Relaxed structures: Mo0.5W0.5S2 on MgAl2S4

In the stack, the two sheets are strained by up to about 3% to share a cell.

The stack (Al26Mg13Mo8S84W8), relaxed in r2SCAN+rVV10:
139
Lattice="12.9832 0 0 -6.4911 11.2435 0 0 0 29.5093" pbc="T T F"
S 9.486 0.866 6.954
S 5.99 1.728 6.958
S 2.498 2.595 6.953
S -1.001 3.461 6.954
S 8.491 4.322 6.958
S 4.994 5.191 6.958
S 1.498 6.053 6.957
S -1.999 6.919 6.957
S 7.49 7.781 6.954
S 3.994 8.646 6.955
S 0.5 9.514 6.957
S -2.993 10.379 6.955
S 6.491 11.242 6.955
Al 7.49 0.288 7.949
Al 0.499 2.019 7.946
Al 6.492 3.747 7.95
Al 2.997 4.612 7.949
Al -0.499 5.478 7.949
Al 8.988 6.341 7.949
Al 1.997 8.072 7.95
Al -1.498 8.936 7.95
Al -4.992 9.801 7.947
Al 4.493 10.666 7.946
Al 3.993 1.154 7.952
Al 9.987 2.881 7.952
Al 5.495 7.208 7.952
S 7.49 0.288 10.095
S 3.994 1.152 10.099
S 0.501 2.02 10.094
S 9.99 2.881 10.1
S 6.491 3.748 10.096
S 2.995 4.613 10.096
S -0.487 5.471 10.097
S 8.989 6.342 10.096
S 5.492 7.209 10.101
S 1.998 8.086 10.098
S -1.51 8.93 10.098
S -4.992 9.797 10.096
S 4.492 10.666 10.094
Mg 0 0 11.48
Mg 9.484 0.861 11.501
Mg 5.993 1.727 11.504
Mg 2.497 2.595 11.5
Mg -0.996 3.457 11.506
Mg 8.492 4.326 11.503
Mg 4.989 5.19 11.504
Mg 1.506 6.07 11.504
Mg -1.988 6.904 11.503
Mg 7.49 7.777 11.505
Mg 3.999 8.652 11.507
Mg 0.482 9.512 11.504
Mg -3 10.384 11.508
S 1.991 0.577 12.894
S 11.488 1.438 12.894
S 7.994 2.307 12.897
S 4.493 3.169 12.899
S 1.002 4.039 12.896
S -2.496 4.895 12.897
S 6.989 5.765 12.902
S 3.498 6.633 12.897
S -0.001 7.494 12.891
S -3.494 8.357 12.893
S 5.995 9.23 12.896
S 2.492 10.09 12.892
S -1.002 10.958 12.892
Al 1.994 0.582 15.039
Al 11.49 1.438 15.04
Al 7.996 2.308 15.044
Al 4.494 3.172 15.046
Al 0.994 4.03 15.04
Al -2.5 4.898 15.044
Al 6.99 5.766 15.049
Al 3.495 6.623 15.043
Al -0.003 7.492 15.034
Al -3.5 8.365 15.037
Al 5.995 9.228 15.042
Al 2.505 10.088 15.035
Al -0.996 10.961 15.038
S 0.003 0 16.039
S 9.497 0.86 16.027
S 6 1.735 16.029
S 2.495 2.595 16.033
S -1.004 3.455 16.032
S 8.488 4.326 16.04
S 4.993 5.185 16.041
S 1.49 6.046 16.022
S -2.006 6.923 16.019
S 7.488 7.789 16.034
S 3.997 8.64 16.022
S 0.504 9.512 16.007
S -2.995 10.388 16.018
S 1.938 1.105 19.407
S 5.168 1.094 19.418
S 8.418 1.111 19.417
S 11.663 1.109 19.404
S 0.323 3.926 19.412
S 3.553 3.918 19.404
S 6.802 3.919 19.407
S 10.048 3.916 19.406
S -1.296 6.732 19.427
S 1.934 6.736 19.424
S 5.184 6.739 19.408
S 8.428 6.721 19.409
S -2.929 9.531 19.425
S 0.302 9.541 19.436
S 6.798 9.537 19.404
S 3.552 9.551 19.421
Mo 0.302 0.167 20.942
W 10.051 0.181 20.949
Mo -1.316 2.979 20.944
W 1.943 2.984 20.944
Mo 5.171 2.976 20.945
W 8.431 2.988 20.945
Mo -2.938 5.786 20.95
Mo 3.554 5.791 20.948
W 6.808 5.796 20.941
Mo -4.566 8.595 20.949
W 5.185 8.611 20.946
W 3.558 0.169 20.953
Mo 6.791 0.168 20.962
W 0.323 5.796 20.957
W -1.305 8.603 20.965
Mo 1.928 8.604 20.963
S 1.933 1.109 22.482
S 5.167 1.108 22.49
S 8.428 1.116 22.487
S 11.667 1.107 22.482
S 0.319 3.916 22.482
S 3.553 3.916 22.482
S 6.805 3.923 22.477
S 10.045 3.914 22.483
S -1.307 6.724 22.493
S 1.935 6.726 22.493
S 5.187 6.733 22.481
S 8.419 6.723 22.483
S -2.936 9.539 22.491
S 0.306 9.538 22.503
S 6.797 9.539 22.482
S 3.566 9.55 22.488
